Relaxed crystal structures

UZn3P3 (P63/mmc), relaxed in PBE:
{"group": "P6_3/mmc", "cell": {"a": 3.992, "c": 19.689}, "sites": [["U", "2a", 0, 0, 0], ["Zn", "2d", "1/3", "2/3", 0.75], ["Zn", "4f", "1/3", "2/3", 0.1274], ["P", "2c", "1/3", "2/3", 0.25], ["P", "4f", "1/3", "2/3", 0.584]]}
